Relaxed surfaces of MgNa2Br4 (Pbam)

Miller indices refer to the conventional cell with roughly a = 7.2 Å, b = 12.5 Å, c = 4.0 Å. A slab's termination, or an adsorbate's site, needn't be the most stable one. Unless it was free, the lattice is the bulk crystal's, which may come from another functional.

A (111) slab (24 Br, 6 Mg and 12 Na atoms), relaxed in r2SCAN+rVV10 with the first 14 atoms held:
42
Lattice="8.3169 0 0 1.9237 13.0081 0 0 0 23.7125" pbc="T T F"
Br 0.518 2.331 10.787
Br 3.779 4.325 10.835
Na 1.663 9.033 10.947
Br 8.9 11.894 11.133
Na 6.003 2.36 11.551
Br 7.148 8.611 11.585
Mg 1.273 4.613 11.856
Mg 6.393 11.117 11.856
Br 3.714 0.615 12.128
Na 4.859 6.866 12.161
Br 3.887 10.341 12.58
Na 0.883 0.193 12.765
Br 7.083 4.901 12.878
Br 2.028 6.896 12.925
Br 2.29 3.585 7.172
Br 5.706 5.421 7.523
Br 2.392 12.964 7.674
Na 3.396 10.365 7.865
Br 8.9 9.726 7.965
Na 7.859 3.469 8.118
Br 5.599 1.582 8.602
Mg 3.341 5.413 8.552
Mg 8.425 12.2 8.632
Na 6.85 7.758 8.79
Na 2.748 1.343 9.074
Br 5.805 11.347 9.186
Br 3.867 7.93 9.344
Br 9.067 5.923 9.563
Br 1.795 3.303 14.149
Br 6.995 1.296 14.369
Br 6.981 10.888 14.526
Na 8.114 7.883 14.639
Na 4.013 1.468 14.922
Br 5.264 7.644 15.11
Mg 4.361 10.034 15.08
Mg 7.522 3.814 15.16
Na 3.004 5.757 15.594
Br 3.887 12.508 15.748
Na 9.391 11.87 15.847
Br 2.077 9.27 16.039
Br 5.156 3.805 16.189
Br 8.573 5.641 16.54

A (111) slab with CO added as an adsorbate (24 Br, 1 C, 6 Mg, 12 Na and 1 O atoms), relaxed in r2SCAN+rVV10 with the first 28 atoms held:
44
Lattice="8.3169 0 0 1.9237 13.0081 0 0 0 23.7125" pbc="T T F"
Br 2.29 3.585 5.922
Br 5.706 5.421 6.273
Br 2.392 12.964 6.424
Na 3.396 10.365 6.615
Br 8.9 9.726 6.715
Na 7.859 3.469 6.868
Mg 3.341 5.413 7.302
Br 5.599 1.582 7.352
Mg 8.425 12.2 7.382
Na 6.85 7.758 7.54
Na 2.748 1.343 7.824
Br 5.805 11.347 7.936
Br 3.867 7.93 8.094
Br 9.067 5.923 8.313
Br 0.518 2.331 9.537
Br 3.779 4.325 9.585
Na 1.663 9.033 9.697
Br 8.9 11.894 9.883
Na 6.003 2.36 10.301
Br 7.148 8.611 10.335
Mg 1.273 4.613 10.606
Mg 6.393 11.117 10.606
Br 3.714 0.615 10.878
Na 4.859 6.866 10.911
Br 3.887 10.341 11.33
Na 0.883 0.193 11.515
Br 7.083 4.901 11.628
Br 2.028 6.896 11.675
Br 1.805 3.319 12.914
Br 6.954 1.283 13.032
Na 8.095 7.941 13.32
Br 6.957 10.897 13.28
Na 4.026 1.484 13.647
Mg 4.351 10.055 13.831
Br 5.254 7.666 13.864
Mg 7.571 3.801 13.963
Na 3.01 5.802 14.329
Na 9.376 11.882 14.524
Br 3.871 12.549 14.488
Br 2.069 9.307 14.777
Br 5.156 3.817 14.944
Br 8.573 5.798 15.235
C 8.294 2.662 15.866
O 8.62 2.204 16.839

A (111) slab with CO added as an adsorbate (24 Br, 1 C, 6 Mg, 12 Na and 1 O atoms), relaxed in r2SCAN+rVV10 with the first 28 atoms held:
44
Lattice="8.3169 0 0 1.9237 13.0081 0 0 0 23.7125" pbc="T T F"
Br 2.29 3.585 5.922
Br 5.706 5.421 6.273
Br 2.392 12.964 6.424
Na 3.396 10.365 6.615
Br 8.9 9.726 6.715
Na 7.859 3.469 6.868
Mg 3.341 5.413 7.302
Br 5.599 1.582 7.352
Mg 8.425 12.2 7.382
Na 6.85 7.758 7.54
Na 2.748 1.343 7.824
Br 5.805 11.347 7.936
Br 3.867 7.93 8.094
Br 9.067 5.923 8.313
Br 0.518 2.331 9.537
Br 3.779 4.325 9.585
Na 1.663 9.033 9.697
Br 8.9 11.894 9.883
Na 6.003 2.36 10.301
Br 7.148 8.611 10.335
Mg 1.273 4.613 10.606
Mg 6.393 11.117 10.606
Br 3.714 0.615 10.878
Na 4.859 6.866 10.911
Br 3.887 10.341 11.33
Na 0.883 0.193 11.515
Br 7.083 4.901 11.628
Br 2.028 6.896 11.675
Br 1.794 3.307 12.908
Br 6.999 1.289 13.107
Br 6.987 10.893 13.276
Na 8.125 7.884 13.384
Na 4.015 1.46 13.667
Br 5.278 7.653 13.845
Mg 4.372 10.039 13.826
Mg 7.52 3.805 13.906
Na 2.988 5.747 14.385
Br 3.892 12.51 14.501
Na 9.397 11.872 14.593
Br 2.092 9.274 14.805
Br 5.165 3.774 14.949
Br 8.532 5.646 15.292
C 3.655 6.599 16.778
O 4.056 7.026 17.738
